Relaxed surfaces of InGaCuO4 (P2/m)

Miller indices refer to the conventional cell with roughly a = 5.8 Å, b = 3.4 Å, c = 8.5 Å, beta = 103.2°. A slab's termination, or an adsorbate's site, needn't be the most stable one. Unless it was free, the lattice is the bulk crystal's, which may come from another functional.

A (001) slab (4 Cu, 4 Ga, 4 In and 16 O atoms), relaxed in r2SCAN:
28
Lattice="3.3605 0 0 0 5.8686 0 0 0 28.9335" pbc="T T F"
O 0 0.06 7.084
O 1.68 2.715 7.111
Ga 0 1.912 7.424
Cu 1.68 5.079 7.45
O 0 1.956 9.338
O 1.68 4.903 9.384
In 1.68 2.939 10.339
In 0 0.007 10.424
O 1.68 1.017 11.399
O 0 3.884 11.433
Cu 1.68 0.988 13.311
Ga 0 3.942 13.349
O 0 5.801 13.523
O 1.68 3.05 13.602
O 1.68 0.899 15.332
O 0 4.017 15.41
Ga 0 0.007 15.585
Cu 1.68 2.961 15.622
O 0 0.065 17.501
O 1.68 2.932 17.535
In 0 3.942 18.509
In 1.68 1.01 18.595
O 1.68 4.915 19.549
O 0 1.994 19.596
Ga 0 2.037 21.51
Cu 1.68 4.739 21.483
O 1.68 1.234 21.823
O 0 3.889 21.849

A (110) slab (16 Cu, 16 Ga, 16 In and 64 O atoms), relaxed in r2SCAN:
112
Lattice="6.7627 0 0 -3.3313 16.4384 0 0 0 24.7398" pbc="T T F"
O 3.336 0.871 7.036
O 1.67 9.09 7.036
O 0.106 0.773 7.184
O -1.56 8.993 7.184
Ga 3.464 2.644 7.583
O 3.606 4.521 7.605
Ga 1.798 10.863 7.583
O 1.941 12.74 7.605
Cu 0.044 2.62 7.692
Cu -1.622 10.839 7.692
O -0.055 4.528 7.874
O -1.721 12.747 7.874
In 0.077 8.039 8.025
In -1.588 16.258 8.025
In 5.099 0.04 8.079
In 3.433 8.259 8.079
O 5.074 2.328 8.387
Cu 1.784 4.889 8.405
O 3.408 10.547 8.387
Cu 0.119 13.109 8.405
O 1.837 2.798 8.479
O 0.171 11.018 8.479
Ga 5.107 4.963 8.618
Ga 3.441 13.182 8.618
O 1.786 6.85 8.683
O 0.12 15.069 8.683
O 5.106 6.815 8.839
O 3.44 15.034 8.839
O 1.739 0.5 10.099
O 0.073 8.719 10.099
O 5.103 0.417 10.237
O 3.438 8.637 10.237
Cu 5.098 2.339 10.393
Ga 1.759 2.419 10.353
O 5.007 4.353 10.437
Ga 0.093 10.638 10.353
Cu 3.433 10.558 10.393
O 3.341 12.572 10.437
O 1.831 4.449 10.55
O 0.165 12.668 10.55
In 1.759 7.463 10.896
In 5.151 7.536 10.928
In 0.093 15.682 10.896
In 3.485 15.755 10.928
O 0.146 2.524 11.348
O 3.37 2.466 11.288
O -1.52 10.743 11.348
O 1.704 10.685 11.288
Cu 0.089 4.536 11.502
Ga 3.418 4.483 11.514
Ga 1.753 12.702 11.514
Cu -1.576 12.755 11.502
O 0.064 6.438 11.743
O -1.602 14.657 11.743
O 3.481 6.364 11.784
O 1.815 14.583 11.784
O 3.446 0.089 12.997
O 0.029 0.163 12.956
O 1.781 8.308 12.997
O -1.636 8.382 12.956
Ga 0.092 2.044 13.225
Cu 3.421 1.991 13.238
Cu 1.755 10.211 13.238
Ga -1.574 10.263 13.225
O 3.364 4.004 13.392
O 1.699 12.223 13.392
O 0.14 4.061 13.452
O -1.526 12.28 13.452
In 3.456 7.211 13.812
In 0.086 7.283 13.844
In 1.79 15.43 13.812
In -1.58 15.502 13.844
O 1.679 2.078 14.19
O 0.013 10.298 14.19
O 5.266 2.175 14.302
Cu 5.174 4.189 14.347
O 3.6 10.394 14.302
Cu 3.509 12.408 14.347
Ga 1.751 4.108 14.387
Ga 0.086 12.327 14.387
O 5.169 6.11 14.503
O 3.504 14.329 14.503
O 1.771 6.027 14.641
O 0.106 14.246 14.641
O 3.501 7.931 15.901
O 1.836 16.15 15.901
Ga 5.166 1.565 16.122
O 0.059 7.896 16.056
Ga 3.5 9.784 16.122
O -1.607 16.116 16.056
Cu 1.726 1.638 16.335
O 1.673 3.729 16.26
Cu 0.06 9.857 16.335
O 0.007 11.948 16.26
O 5.199 4.199 16.353
O 3.533 12.419 16.353
In 5.174 6.487 16.661
In 1.767 6.707 16.715
In 3.508 14.706 16.661
In 0.101 14.926 16.715
O 3.565 1.999 16.866
O 1.9 10.218 16.866
Cu 3.466 3.907 17.048
Cu 1.8 12.126 17.048
O -0.096 2.006 17.135
O -1.762 10.226 17.135
Ga 0.046 3.883 17.157
Ga -1.62 12.102 17.157
O 3.404 5.754 17.556
O 1.738 13.973 17.556
O 0.174 5.656 17.704
O -1.492 13.875 17.704

A (20-1) slab (8 Cu, 8 Ga, 8 In and 32 O atoms), relaxed in r2SCAN:
56
Lattice="3.3605 0 0 0 16.453 0 0 0 24.8126" pbc="T T F"
O 1.68 1.274 7.069
O 0 9.327 7.091
O 0 12.906 7.318
Cu 1.68 3.096 7.544
Ga 0 11.123 7.645
O 1.68 5.023 7.797
Cu 1.68 13.722 7.912
In 0 0.409 7.996
In 1.68 8.524 8.156
O 0 3.036 8.44
O 1.68 10.888 8.471
Ga 0 5.321 8.614
O 1.68 15.509 8.674
O 0 7.2 8.845
O 0 0.878 10.138
Ga 0 2.791 10.311
O 1.68 8.928 10.301
O 0 4.803 10.428
Cu 1.68 10.854 10.478
O 1.68 12.829 10.658
In 1.68 16.059 10.804
In 0 7.812 11.068
O 1.68 2.904 11.228
O 0 10.92 11.46
Ga 0 13.028 11.499
Cu 1.68 4.86 11.591
O 0 14.941 11.627
O 1.68 6.72 11.941
O 1.68 0.421 12.865
Cu 1.68 2.281 13.216
O 0 8.653 13.18
Ga 0 10.566 13.308
O 0 12.674 13.347
O 1.68 4.237 13.578
In 0 15.782 13.739
In 1.68 7.535 14.003
O 1.68 10.765 14.149
Cu 1.68 12.74 14.329
O 0 2.338 14.379
Ga 0 4.35 14.495
O 1.68 14.666 14.506
O 0 6.262 14.668
O 0 16.394 15.962
O 1.68 8.085 16.132
Ga 0 1.82 16.192
O 1.68 12.706 16.336
O 0 4.105 16.366
In 1.68 15.07 16.651
In 0 6.732 16.811
Cu 1.68 9.871 16.894
O 1.68 2.118 17.009
Ga 0 12.471 17.162
Cu 1.68 4.045 17.262
O 0 10.688 17.487
O 1.68 5.867 17.738
O 0 14.267 17.715

A (10-1) slab (8 Cu, 8 Ga, 8 In and 32 O atoms), relaxed in r2SCAN with the first 18 atoms held:
56
Lattice="3.3605 0 0 0 18.1374 0 0 0 25.8353" pbc="T T F"
O 0 3.713 11.49
O 0 12.781 11.49
O 1.68 1.665 11.576
O 1.68 10.734 11.576
Cu 1.68 3.455 12.533
O 1.68 7.847 12.453
Cu 1.68 12.524 12.533
O 1.68 16.916 12.453
In 0 6.513 12.918
In 0 15.582 12.918
Cu 1.68 0.502 13.303
Cu 1.68 9.571 13.303
O 1.68 5.179 13.382
O 1.68 14.248 13.382
O 0 0.245 14.345
O 1.68 2.292 14.26
O 0 9.313 14.345
O 1.68 11.361 14.26
O 1.68 1.365 7.203
In 0 0.129 7.76
O 1.68 16.948 8.118
Cu 1.68 2.956 8.156
Cu 1.68 11.969 8.477
O 0 11.485 8.858
O 0 2.757 9.045
O 1.68 4.769 8.973
O 1.68 13.755 9.156
Ga 0 4.683 9.842
O 0 0.127 9.999
O 0 9.032 10
Ga 0 13.879 9.98
In 1.68 16.916 10.23
In 1.68 7.816 10.346
O 0 6.423 10.636
Ga 0 10.817 10.645
Ga 0 1.855 10.708
O 0 15.556 10.713
Ga 0 2.102 15.127
O 0 6.539 15.123
Ga 0 11.278 15.19
O 0 15.672 15.2
In 1.68 14.279 15.489
In 1.68 5.179 15.606
O 0 3.83 15.837
O 0 13.063 15.835
Ga 0 8.216 15.856
Ga 0 17.412 15.993
O 1.68 8.34 16.68
O 0 1.2 16.791
O 1.68 17.325 16.863
O 0 10.609 16.977
Cu 1.68 10.126 17.358
Cu 1.68 1.001 17.68
O 1.68 5.147 17.717
In 0 3.828 18.075
O 1.68 2.592 18.632
